Relaxed structures: K3In2Br5

Biaxial strain was applied to K3In2Br5 in the (100) plane. Positive strain is tensile. Indices refer to the conventional cell of the ordered crystal (I4/mmm). On the cubic axes of the simpler crystal in which K and In aren't told apart, (100) is of the type {110}. The atoms and the rest of the lattice relaxed, so that the only stress is the imposed one.

K3In2Br5 (I4/mmm), relaxed in r2SCAN (VASP):
{"group": "I4/mmm", "cell": {"a": 4.677, "c": 33.077}, "sites": [["Br", "2b", 0, 0, 0.5], ["Br", "4e", 0, 0, 0.0996], ["Br", "4e", 0, 0, 0.2994], ["In", "4e", 0, 0, 0.4001], ["K", "2a", 0, 0, 0], ["K", "4e", 0, 0, 0.1992]]}

K3In2Br5 (I4/mmm), relaxed in PBEsol (VASP):
{"group": "I4/mmm", "cell": {"a": 4.614, "c": 32.633}, "sites": [["Br", "2b", 0, 0, 0.5], ["Br", "4e", 0, 0, 0.0995], ["Br", "4e", 0, 0, 0.3002], ["In", "4e", 0, 0, 0.4005], ["K", "2a", 0, 0, 0], ["K", "4e", 0, 0, 0.1991]]}

K3In2Br5 (I4/mmm), -1.2% biaxial strain in the (100) plane, relaxed in r2SCAN (VASP):
{"group": "Immm", "cell": {"a": 4.621, "b": 4.73, "c": 32.68}, "sites": [["Br", "2d", 0, 0.5, 0], ["Br", "4j", 0, 0.5, 0.2007], ["Br", "4j", 0, 0.5, 0.4005], ["In", "4j", 0, 0.5, 0.0999], ["K", "2b", 0, 0.5, 0.5], ["K", "4j", 0, 0.5, 0.3008]]}

K3In2Br5 (I4/mmm), -1.2% biaxial strain in the (100) plane, relaxed in PBEsol (VASP):
{"group": "Immm", "cell": {"a": 4.559, "b": 4.666, "c": 32.242}, "sites": [["Br", "2d", 0, 0.5, 0], ["Br", "4j", 0, 0.5, 0.2], ["Br", "4j", 0, 0.5, 0.4004], ["In", "4j", 0, 0.5, 0.0996], ["K", "2b", 0, 0.5, 0.5], ["K", "4j", 0, 0.5, 0.3009]]}

K3In2Br5 (I4/mmm), -2.4% biaxial strain in the (100) plane, relaxed in r2SCAN (VASP):
{"group": "Immm", "cell": {"a": 4.565, "b": 4.785, "c": 32.283}, "sites": [["Br", "2d", 0, 0.5, 0], ["Br", "4j", 0, 0.5, 0.2008], ["Br", "4j", 0, 0.5, 0.4005], ["In", "4j", 0, 0.5, 0.1], ["K", "2b", 0, 0.5, 0.5], ["K", "4j", 0, 0.5, 0.3009]]}

K3In2Br5 (I4/mmm), -2.4% biaxial strain in the (100) plane, relaxed in PBEsol (VASP):
{"group": "Immm", "cell": {"a": 4.503, "b": 4.719, "c": 31.85}, "sites": [["Br", "2d", 0, 0.5, 0], ["Br", "4j", 0, 0.5, 0.2001], ["Br", "4j", 0, 0.5, 0.4004], ["In", "4j", 0, 0.5, 0.0997], ["K", "2b", 0, 0.5, 0.5], ["K", "4j", 0, 0.5, 0.3009]]}

K3In2Br5 (I4/mmm), -3.6% biaxial strain in the (100) plane, relaxed in r2SCAN (VASP):
{"group": "Immm", "cell": {"a": 4.509, "b": 4.84, "c": 31.886}, "sites": [["Br", "2d", 0, 0.5, 0], ["Br", "4j", 0, 0.5, 0.2008], ["Br", "4j", 0, 0.5, 0.4005], ["In", "4j", 0, 0.5, 0.1], ["K", "2b", 0, 0.5, 0.5], ["K", "4j", 0, 0.5, 0.3009]]}

K3In2Br5 (I4/mmm), -3.6% biaxial strain in the (100) plane, relaxed in PBEsol (VASP):
{"group": "Immm", "cell": {"a": 4.448, "b": 4.774, "c": 31.459}, "sites": [["Br", "2c", 0, 0, 0.5], ["Br", "4i", 0, 0, 0.0996], ["Br", "4i", 0, 0, 0.2997], ["In", "4i", 0, 0, 0.4002], ["K", "2a", 0, 0, 0], ["K", "4i", 0, 0, 0.1991]]}

K3In2Br5 (I4/mmm), -3.6% biaxial strain in the (100) plane, other dimensions held, relaxed in r2SCAN (VASP):
{"group": "Immm", "cell": {"a": 4.509, "b": 4.677, "c": 31.886}, "sites": [["Br", "2c", 0, 0, 0.5], ["Br", "4i", 0, 0, 0.0995], ["Br", "4i", 0, 0, 0.299], ["In", "4i", 0, 0, 0.3999], ["K", "2a", 0, 0, 0], ["K", "4i", 0, 0, 0.199]]}

K3In2Br5 (I4/mmm), -3.6% biaxial strain in the (100) plane, other dimensions held, relaxed in PBEsol (VASP):
{"group": "Immm", "cell": {"a": 4.448, "b": 4.614, "c": 31.459}, "sites": [["Br", "2c", 0, 0, 0.5], ["Br", "4i", 0, 0, 0.0996], ["Br", "4i", 0, 0, 0.2996], ["In", "4i", 0, 0, 0.4002], ["K", "2a", 0, 0, 0], ["K", "4i", 0, 0, 0.1991]]}
